Relaxed structures from a DFT study of interstitial C at the prismatic ⟨a⟩ edge dislocation in Ru (P63/mmc)

They can include metastable forms and reference structures, such as a clean host or a free molecule. Learned potentials proposed many of the starting structures, and made any amorphous part.

The defect in the dipole's cell (CRu648), relaxed in PBEsol with the first 432 atoms held:
649
Lattice="36.5623 0 0 1.2785 27.9945 0 0 0 8.4954" pbc="T T T"
Ru 33.139 1.44 0.001
Ru 16.396 1.511 0.001
Ru 13.59 1.647 0.001
Ru 35.95 1.571 0.001
Ru 2.203 1.706 0.001
Ru 5.069 1.844 0.001
Ru 10.767 1.772 0.001
Ru 7.897 1.909 0.001
Ru 17.89 3.741 0.001
Ru 31.65 3.666 0.001
Ru 34.426 3.784 0.001
Ru 0.657 3.914 0.001
Ru 15.121 3.865 0.001
Ru 12.313 3.998 0.001
Ru 3.474 4.056 0.001
Ru 9.509 4.143 0.001
Ru 6.395 4.243 0.001
Ru 22.066 5.915 0.001
Ru 24.777 5.869 0.001
Ru 27.488 5.876 0.001
Ru 30.207 5.932 0.001
Ru 19.352 6 0.001
Ru 32.933 6.026 0.001
Ru 16.627 6.112 0.001
Ru 35.669 6.143 0.001
Ru 13.882 6.231 0.001
Ru 1.887 6.271 0.001
Ru 4.671 6.44 0
Ru 8.126 6.424 0.002
Ru 11.076 6.373 0.001
Ru 23.445 8.224 0.001
Ru 26.122 8.202 0.002
Ru 28.802 8.229 0.001
Ru 20.774 8.295 0.001
Ru 31.477 8.304 0.001
Ru 18.115 8.397 0.001
Ru 34.137 8.417 0.001
Ru 15.479 8.521 0.001
Ru 36.764 8.554 0.001
Ru 2.775 8.739 0.001
Ru 12.884 8.674 0.001
Ru 5.314 8.927 0
Ru 10.343 8.872 0.001
Ru 7.816 8.973 0
Ru 24.787 10.545 0.002
Ru 27.44 10.544 0.001
Ru 22.142 10.601 0.001
Ru 30.089 10.6 0.002
Ru 19.509 10.702 0.001
Ru 32.725 10.705 0.001
Ru 16.89 10.828 0.001
Ru 35.343 10.842 0.001
Ru 1.378 11.002 0.001
Ru 14.286 10.968 0.001
Ru 11.699 11.111 0
Ru 3.963 11.15 0
Ru 9.12 11.232 0
Ru 6.54 11.268 0
Ru 20.863 13.015 0.002
Ru 31.356 13.002 0.001
Ru 18.256 13.143 0.001
Ru 33.964 13.14 0.001
Ru 15.657 13.281 0.001
Ru 36.562 13.297 0.001
Ru 2.6 13.446 0.001
Ru 13.059 13.422 0.001
Ru 10.453 13.534 0
Ru 5.211 13.555 0
Ru 7.834 13.588 0
Ru 17.01 15.596 0.001
Ru 35.2 15.591 0.001
Ru 1.245 15.732 0.001
Ru 14.404 15.726 0.001
Ru 3.868 15.844 0.001
Ru 11.784 15.834 0.001
Ru 6.508 15.903 0
Ru 9.151 15.898 0
Ru 15.769 18.034 0.001
Ru 36.43 18.025 0.001
Ru 2.503 18.141 0.001
Ru 13.133 18.141 0.001
Ru 5.159 18.216 0.001
Ru 7.822 18.243 0
Ru 10.483 18.217 0.001
Ru 1.092 20.422 0.001
Ru 14.523 20.439 0.001
Ru 3.776 20.514 0.001
Ru 11.845 20.524 0.001
Ru 6.469 20.566 0.001
Ru 9.158 20.57 0.001
Ru 2.343 22.786 0.001
Ru 13.249 22.813 0.001
Ru 5.077 22.868 0.001
Ru 7.804 22.904 0.001
Ru 10.526 22.884 0.001
Ru 37.432 25.022 0.001
Ru 3.651 25.136 0.001
Ru 14.694 25.067 0.001
Ru 6.417 25.216 0.001
Ru 9.171 25.229 0.001
Ru 11.925 25.176 0.001
Ru 35.924 27.229 0.001
Ru 16.175 27.292 0.001
Ru 2.173 27.36 0.001
Ru 13.38 27.418 0.001
Ru 4.981 27.483 0.001
Ru 10.567 27.534 0.001
Ru 7.786 27.562 0.001
Ru 14.957 0.839 2.125
Ru 34.579 0.771 2.125
Ru 0.827 0.902 2.125
Ru 3.659 1.037 2.125
Ru 12.157 0.965 2.125
Ru 6.496 1.134 2.125
Ru 9.307 1.102 2.125
Ru 16.472 3.05 2.125
Ru 33.07 2.978 2.125
Ru 35.86 3.106 2.125
Ru 2.108 3.243 2.125
Ru 13.678 3.187 2.125
Ru 10.872 3.315 2.124
Ru 4.968 3.399 2.125
Ru 7.934 3.515 2.124
Ru 28.861 5.13 2.125
Ru 20.689 5.183 2.125
Ru 31.595 5.213 2.125
Ru 17.957 5.288 2.125
Ru 34.339 5.323 2.125
Ru 0.541 5.446 2.125
Ru 15.217 5.404 2.125
Ru 12.43 5.527 2.125
Ru 3.346 5.568 2.125
Ru 6.318 5.638 2.125
Ru 9.603 5.611 2.124
Ru 24.779 7.427 2.125
Ru 27.469 7.432 2.125
Ru 22.092 7.472 2.125
Ru 30.161 7.484 2.125
Ru 19.414 7.556 2.125
Ru 32.845 7.577 2.125
Ru 16.748 7.666 2.125
Ru 35.508 7.695 2.125
Ru 1.57 7.84 2.125
Ru 14.112 7.795 2.125
Ru 4.108 8.04 2.125
Ru 6.596 8.019 2.122
Ru 11.534 7.96 2.124
Ru 9.025 8.075 2.125
Ru 23.453 9.779 2.125
Ru 26.115 9.755 2.125
Ru 28.778 9.782 2.125
Ru 20.803 9.855 2.125
Ru 31.433 9.858 2.125
Ru 18.169 9.961 2.125
Ru 34.069 9.974 2.125
Ru 15.552 10.085 2.125
Ru 36.681 10.11 2.125
Ru 12.957 10.219 2.124
Ru 2.706 10.267 2.124
Ru 5.28 10.43 2.124
Ru 10.38 10.374 2.124
Ru 7.823 10.495 2.124
Ru 24.786 12.099 2.125
Ru 27.429 12.095 2.126
Ru 22.152 12.162 2.125
Ru 30.068 12.155 2.125
Ru 19.533 12.269 2.125
Ru 32.691 12.267 2.125
Ru 16.926 12.399 2.125
Ru 35.298 12.409 2.125
Ru 14.328 12.541 2.125
Ru 1.331 12.571 2.125
Ru 3.927 12.704 2.124
Ru 11.735 12.678 2.124
Ru 6.529 12.803 2.124
Ru 9.135 12.777 2.124
Ru 18.28 14.714 2.125
Ru 33.936 14.703 2.125
Ru 15.679 14.852 2.125
Ru 36.534 14.86 2.125
Ru 2.579 14.997 2.124
Ru 13.073 14.981 2.124
Ru 5.198 15.096 2.124
Ru 7.83 15.126 2.124
Ru 10.457 15.081 2.124
Ru 35.156 17.157 2.125
Ru 1.212 17.295 2.125
Ru 14.427 17.294 2.125
Ru 3.847 17.399 2.124
Ru 11.796 17.395 2.124
Ru 6.497 17.454 2.124
Ru 9.149 17.451 2.124
Ru 15.822 19.598 2.125
Ru 36.362 19.583 2.125
Ru 2.46 19.695 2.125
Ru 13.163 19.7 2.124
Ru 5.136 19.769 2.124
Ru 7.815 19.795 2.124
Ru 10.493 19.772 2.124
Ru 1.005 21.973 2.125
Ru 14.585 21.995 2.125
Ru 3.73 22.066 2.125
Ru 6.45 22.121 2.124
Ru 9.16 22.127 2.124
Ru 11.872 22.081 2.124
Ru 2.289 24.333 2.125
Ru 5.052 24.422 2.124
Ru 10.537 24.442 2.125
Ru 13.284 24.367 2.125
Ru 7.796 24.463 2.124
Ru 14.748 26.611 2.125
Ru 37.363 26.559 2.125
Ru 3.606 26.682 2.125
Ru 11.949 26.733 2.125
Ru 6.4 26.777 2.125
Ru 9.174 26.795 2.124
Ru 33.139 1.44 4.249
Ru 16.396 1.511 4.249
Ru 13.59 1.647 4.249
Ru 35.95 1.571 4.249
Ru 2.203 1.706 4.249
Ru 5.069 1.844 4.248
Ru 10.767 1.772 4.249
Ru 7.897 1.909 4.248
Ru 17.89 3.741 4.249
Ru 31.65 3.666 4.249
Ru 34.426 3.784 4.249
Ru 0.657 3.914 4.249
Ru 15.121 3.864 4.249
Ru 12.313 3.998 4.249
Ru 3.474 4.056 4.248
Ru 9.509 4.143 4.249
Ru 6.395 4.243 4.249
Ru 22.066 5.915 4.249
Ru 24.777 5.869 4.249
Ru 27.488 5.876 4.249
Ru 30.207 5.932 4.249
Ru 19.352 6 4.249
Ru 32.933 6.026 4.249
Ru 16.627 6.112 4.249
Ru 35.669 6.143 4.249
Ru 13.882 6.231 4.248
Ru 1.887 6.271 4.248
Ru 4.671 6.439 4.248
Ru 8.126 6.424 4.25
Ru 11.076 6.373 4.249
Ru 23.445 8.224 4.249
Ru 26.122 8.202 4.249
Ru 28.802 8.229 4.249
Ru 20.774 8.295 4.249
Ru 31.477 8.304 4.249
Ru 18.115 8.397 4.249
Ru 34.137 8.417 4.249
Ru 15.479 8.521 4.249
Ru 36.764 8.554 4.249
Ru 2.775 8.739 4.248
Ru 12.884 8.674 4.248
Ru 5.314 8.927 4.248
Ru 10.343 8.872 4.249
Ru 7.816 8.973 4.247
Ru 24.787 10.545 4.249
Ru 27.44 10.544 4.249
Ru 22.142 10.601 4.249
Ru 30.089 10.6 4.249
Ru 19.509 10.702 4.249
Ru 32.725 10.705 4.249
Ru 16.89 10.828 4.249
Ru 35.343 10.842 4.249
Ru 1.378 11.002 4.248
Ru 14.286 10.968 4.249
Ru 11.699 11.111 4.248
Ru 3.963 11.15 4.248
Ru 9.12 11.232 4.248
Ru 6.54 11.268 4.248
Ru 20.863 13.015 4.249
Ru 31.356 13.002 4.249
Ru 18.256 13.143 4.249
Ru 33.964 13.14 4.249
Ru 15.657 13.281 4.249
Ru 36.562 13.297 4.249
Ru 2.6 13.446 4.248
Ru 13.059 13.422 4.248
Ru 10.453 13.534 4.248
Ru 5.211 13.555 4.248
Ru 7.834 13.588 4.248
Ru 17.01 15.596 4.249
Ru 35.2 15.591 4.249
Ru 1.245 15.732 4.248
Ru 14.404 15.726 4.248
Ru 3.868 15.844 4.248
Ru 11.784 15.834 4.248
Ru 6.508 15.903 4.248
Ru 9.151 15.898 4.248
Ru 15.769 18.034 4.249
Ru 36.43 18.025 4.249
Ru 2.503 18.141 4.248
Ru 13.133 18.141 4.248
Ru 5.159 18.216 4.248
Ru 7.822 18.243 4.248
Ru 10.483 18.217 4.248
Ru 1.092 20.422 4.249
Ru 14.523 20.439 4.248
Ru 3.776 20.514 4.248
Ru 11.845 20.524 4.248
Ru 6.469 20.566 4.248
Ru 9.158 20.57 4.248
Ru 2.343 22.786 4.249
Ru 13.249 22.813 4.248
Ru 5.077 22.868 4.248
Ru 7.804 22.904 4.248
Ru 10.526 22.884 4.248
Ru 37.432 25.022 4.249
Ru 3.651 25.136 4.249
Ru 14.694 25.067 4.249
Ru 6.417 25.216 4.248
Ru 9.171 25.229 4.248
Ru 11.925 25.176 4.248
Ru 35.924 27.229 4.249
Ru 16.175 27.292 4.249
Ru 2.173 27.36 4.249
Ru 13.38 27.418 4.249
Ru 4.981 27.483 4.249
Ru 10.567 27.534 4.248
Ru 7.786 27.562 4.248
Ru 14.957 0.839 6.372
Ru 34.579 0.771 6.373
Ru 0.827 0.902 6.372
Ru 3.659 1.037 6.372
Ru 12.157 0.965 6.373
Ru 6.496 1.134 6.372
Ru 9.307 1.102 6.372
Ru 16.472 3.05 6.373
Ru 33.07 2.978 6.373
Ru 35.86 3.106 6.372
Ru 2.108 3.243 6.372
Ru 13.678 3.187 6.373
Ru 10.872 3.315 6.372
Ru 4.968 3.399 6.372
Ru 7.934 3.515 6.372
Ru 28.861 5.13 6.373
Ru 20.689 5.183 6.373
Ru 31.595 5.213 6.373
Ru 17.957 5.288 6.373
Ru 34.339 5.323 6.372
Ru 0.541 5.446 6.372
Ru 15.217 5.404 6.373
Ru 12.43 5.527 6.373
Ru 3.346 5.568 6.373
Ru 6.318 5.638 6.373
Ru 9.602 5.611 6.372
Ru 24.779 7.427 6.373
Ru 27.469 7.432 6.373
Ru 22.092 7.472 6.373
Ru 30.161 7.484 6.373
Ru 19.414 7.556 6.373
Ru 32.845 7.577 6.372
Ru 16.748 7.666 6.373
Ru 35.508 7.695 6.373
Ru 1.57 7.84 6.373
Ru 14.112 7.795 6.372
Ru 4.108 8.04 6.372
Ru 6.596 8.019 6.37
Ru 11.534 7.96 6.372
Ru 9.025 8.075 6.372
Ru 23.453 9.779 6.373
Ru 26.115 9.755 6.373
Ru 28.778 9.782 6.373
Ru 20.803 9.855 6.373
Ru 31.433 9.858 6.373
Ru 18.169 9.961 6.373
Ru 34.069 9.974 6.373
Ru 15.552 10.085 6.372
Ru 36.681 10.11 6.372
Ru 12.957 10.219 6.372
Ru 2.706 10.267 6.372
Ru 5.28 10.43 6.371
Ru 10.38 10.374 6.372
Ru 7.823 10.495 6.371
Ru 24.786 12.099 6.373
Ru 27.429 12.095 6.373
Ru 22.152 12.162 6.373
Ru 30.068 12.155 6.373
Ru 19.533 12.269 6.373
Ru 32.691 12.267 6.373
Ru 16.926 12.399 6.372
Ru 35.298 12.409 6.372
Ru 14.328 12.541 6.372
Ru 1.331 12.571 6.372
Ru 3.927 12.704 6.372
Ru 11.735 12.678 6.372
Ru 6.529 12.803 6.371
Ru 9.135 12.777 6.371
Ru 18.28 14.714 6.372
Ru 33.936 14.703 6.373
Ru 15.679 14.852 6.372
Ru 36.534 14.86 6.372
Ru 2.579 14.997 6.372
Ru 13.073 14.981 6.372
Ru 5.198 15.096 6.371
Ru 7.83 15.126 6.372
Ru 10.457 15.081 6.371
Ru 35.156 17.157 6.373
Ru 1.212 17.295 6.372
Ru 14.427 17.294 6.372
Ru 3.847 17.399 6.372
Ru 11.796 17.395 6.372
Ru 6.497 17.454 6.372
Ru 9.149 17.451 6.372
Ru 15.822 19.598 6.372
Ru 36.362 19.583 6.372
Ru 2.46 19.695 6.372
Ru 13.163 19.7 6.372
Ru 5.136 19.769 6.372
Ru 7.815 19.795 6.372
Ru 10.493 19.772 6.372
Ru 1.005 21.973 6.372
Ru 14.585 21.995 6.372
Ru 3.73 22.066 6.372
Ru 6.45 22.121 6.372
Ru 9.16 22.127 6.372
Ru 11.872 22.081 6.372
Ru 2.289 24.333 6.372
Ru 5.052 24.422 6.372
Ru 10.537 24.442 6.372
Ru 13.284 24.367 6.372
Ru 7.796 24.463 6.372
Ru 14.748 26.611 6.372
Ru 37.363 26.559 6.372
Ru 3.606 26.682 6.372
Ru 11.949 26.733 6.372
Ru 6.4 26.777 6.372
Ru 9.174 26.795 6.372
Ru 24.768 1.19 -0.001
Ru 27.546 1.222 0.001
Ru 21.989 1.257 0
Ru 30.344 1.324 0.001
Ru 19.19 1.384 0.001
Ru 23.403 3.547 0.001
Ru 26.141 3.529 0.001
Ru 20.658 3.625 0.001
Ru 28.885 3.575 0.001
Ru 23.479 12.914 0.002
Ru 26.107 12.871 0.002
Ru 28.738 12.905 0.002
Ru 24.799 15.217 0.003
Ru 27.406 15.202 0.004
Ru 22.199 15.316 0.002
Ru 30.01 15.296 0.002
Ru 32.604 15.43 0.002
Ru 19.607 15.45 0.001
Ru 26.106 17.508 0.007
Ru 23.548 17.61 0.001
Ru 28.655 17.571 0.002
Ru 31.231 17.737 0.003
Ru 20.97 17.768 0.001
Ru 18.379 17.907 0.002
Ru 33.817 17.887 0.002
Ru 22.381 20.036 0.003
Ru 29.83 19.972 0.008
Ru 19.809 20.194 -0.001
Ru 32.373 20.161 0.003
Ru 17.183 20.328 0.002
Ru 34.994 20.303 0.002
Ru 27.761 22.29 0.005
Ru 30.667 22.429 0.001
Ru 18.706 22.59 0
Ru 33.424 22.555 0.002
Ru 15.972 22.708 0.001
Ru 36.173 22.677 0.002
Ru 20.248 24.814 0
Ru 31.855 24.767 0.002
Ru 17.456 24.946 0
Ru 34.66 24.897 0.002
Ru 27.435 26.834 0
Ru 21.787 27.023 0.003
Ru 30.299 26.973 0.002
Ru 33.124 27.101 0.001
Ru 18.975 27.159 0
C 26.029 22.805 0.953
Ru 23.374 0.442 2.123
Ru 26.159 0.422 2.123
Ru 28.971 0.527 2.123
Ru 20.56 0.575 2.122
Ru 31.771 0.643 2.125
Ru 17.764 0.704 2.124
Ru 22.018 2.813 2.125
Ru 24.769 2.758 2.124
Ru 27.521 2.78 2.126
Ru 19.248 2.926 2.125
Ru 30.29 2.867 2.126
Ru 23.414 5.109 2.125
Ru 26.133 5.09 2.125
Ru 26.101 14.411 2.127
Ru 28.725 14.448 2.126
Ru 23.482 14.46 2.125
Ru 20.876 14.571 2.125
Ru 31.335 14.555 2.125
Ru 27.388 16.742 2.127
Ru 24.809 16.762 2.127
Ru 22.232 16.885 2.124
Ru 29.968 16.857 2.126
Ru 19.643 17.019 2.125
Ru 32.558 16.996 2.126
Ru 17.043 17.165 2.125
Ru 23.585 19.125 2.113
Ru 26.1 19.058 2.123
Ru 28.608 19.085 2.116
Ru 21.041 19.318 2.126
Ru 31.153 19.275 2.128
Ru 33.735 19.444 2.127
Ru 18.45 19.471 2.126
Ru 29.392 21.541 2.136
Ru 22.723 21.578 2.13
Ru 32.099 21.733 2.129
Ru 20.03 21.765 2.126
Ru 17.294 21.881 2.124
Ru 34.851 21.854 2.125
Ru 24.377 23.813 2.139
Ru 21.605 23.995 2.122
Ru 30.498 23.952 2.127
Ru 18.804 24.132 2.124
Ru 33.309 24.091 2.126
Ru 36.084 24.215 2.125
Ru 16.043 24.255 2.125
Ru 26.044 26.069 2.146
Ru 23.182 26.195 2.123
Ru 28.902 26.154 2.126
Ru 20.338 26.349 2.124
Ru 31.756 26.301 2.127
Ru 34.562 26.432 2.125
Ru 17.54 26.486 2.124
Ru 27.699 23.776 2.152
Ru 26.025 21.623 2.51
Ru 24.769 1.191 4.248
Ru 27.542 1.216 4.248
Ru 21.995 1.251 4.248
Ru 30.343 1.324 4.249
Ru 19.191 1.384 4.248
Ru 23.403 3.547 4.248
Ru 26.14 3.529 4.248
Ru 20.656 3.626 4.248
Ru 28.887 3.576 4.249
Ru 23.478 12.913 4.249
Ru 26.107 12.871 4.249
Ru 28.738 12.904 4.249
Ru 24.799 15.214 4.25
Ru 27.406 15.199 4.249
Ru 22.198 15.315 4.249
Ru 30.009 15.296 4.249
Ru 19.607 15.449 4.249
Ru 32.603 15.43 4.249
Ru 23.547 17.611 4.247
Ru 28.651 17.581 4.248
Ru 31.228 17.736 4.25
Ru 20.971 17.767 4.248
Ru 18.38 17.906 4.249
Ru 33.816 17.887 4.249
Ru 29.815 19.964 4.248
Ru 32.368 20.164 4.25
Ru 17.183 20.328 4.248
Ru 34.994 20.303 4.249
Ru 18.701 22.59 4.248
Ru 33.429 22.556 4.25
Ru 15.973 22.708 4.249
Ru 36.172 22.677 4.249
Ru 23.035 24.681 4.247
Ru 20.247 24.81 4.248
Ru 17.457 24.947 4.248
Ru 34.66 24.899 4.25
Ru 27.457 26.842 4.247
Ru 24.634 26.865 4.247
Ru 21.782 27.028 4.246
Ru 30.303 26.979 4.25
Ru 33.125 27.102 4.249
Ru 18.975 27.159 4.249
Ru 26.103 17.499 4.25
Ru 24.892 19.894 4.279
Ru 27.315 19.927 4.271
Ru 22.389 20.022 4.251
Ru 19.812 20.198 4.251
Ru 24.218 22.349 4.272
Ru 27.828 22.338 4.293
Ru 30.655 22.427 4.254
Ru 21.458 22.46 4.25
Ru 26.036 24.396 4.271
Ru 29.055 24.634 4.255
Ru 31.857 24.763 4.251
Ru 25.882 21.6 6.173
Ru 26.047 26.059 6.332
Ru 23.376 0.443 6.372
Ru 26.157 0.421 6.372
Ru 28.97 0.525 6.375
Ru 20.559 0.574 6.374
Ru 31.771 0.643 6.373
Ru 17.764 0.704 6.372
Ru 22.018 2.814 6.371
Ru 24.769 2.76 6.372
Ru 27.521 2.78 6.371
Ru 19.248 2.926 6.372
Ru 30.29 2.867 6.372
Ru 23.414 5.108 6.373
Ru 26.134 5.09 6.372
Ru 26.102 14.41 6.374
Ru 28.726 14.446 6.373
Ru 23.482 14.459 6.373
Ru 20.875 14.57 6.373
Ru 31.336 14.554 6.373
Ru 27.392 16.734 6.374
Ru 24.81 16.758 6.374
Ru 22.23 16.878 6.375
Ru 29.971 16.851 6.373
Ru 19.643 17.02 6.372
Ru 32.558 16.996 6.373
Ru 17.043 17.164 6.373
Ru 26.109 19.027 6.38
Ru 23.576 19.112 6.385
Ru 28.622 19.069 6.386
Ru 21.039 19.316 6.373
Ru 31.157 19.275 6.374
Ru 33.736 19.444 6.373
Ru 18.448 19.469 6.372
Ru 29.384 21.532 6.364
Ru 22.763 21.587 6.363
Ru 32.099 21.73 6.374
Ru 20.026 21.761 6.372
Ru 17.295 21.882 6.373
Ru 34.851 21.854 6.374
Ru 24.373 23.822 6.363
Ru 27.675 23.764 6.367
Ru 30.501 23.949 6.377
Ru 21.603 23.995 6.372
Ru 18.805 24.133 6.372
Ru 33.308 24.091 6.373
Ru 36.084 24.215 6.373
Ru 16.042 24.254 6.373
Ru 23.17 26.21 6.37
Ru 28.902 26.16 6.375
Ru 31.754 26.301 6.372
Ru 20.342 26.35 6.37
Ru 34.562 26.432 6.373
Ru 17.539 26.486 6.372
Ru 24.891 19.93 8.464
Ru 27.335 19.948 8.469
Ru 24.282 22.302 8.489
Ru 21.452 22.466 8.49
Ru 26.027 24.531 8.479
Ru 29.068 24.62 8.491
Ru 23.02 24.673 8.49
Ru 24.655 26.856 8.494
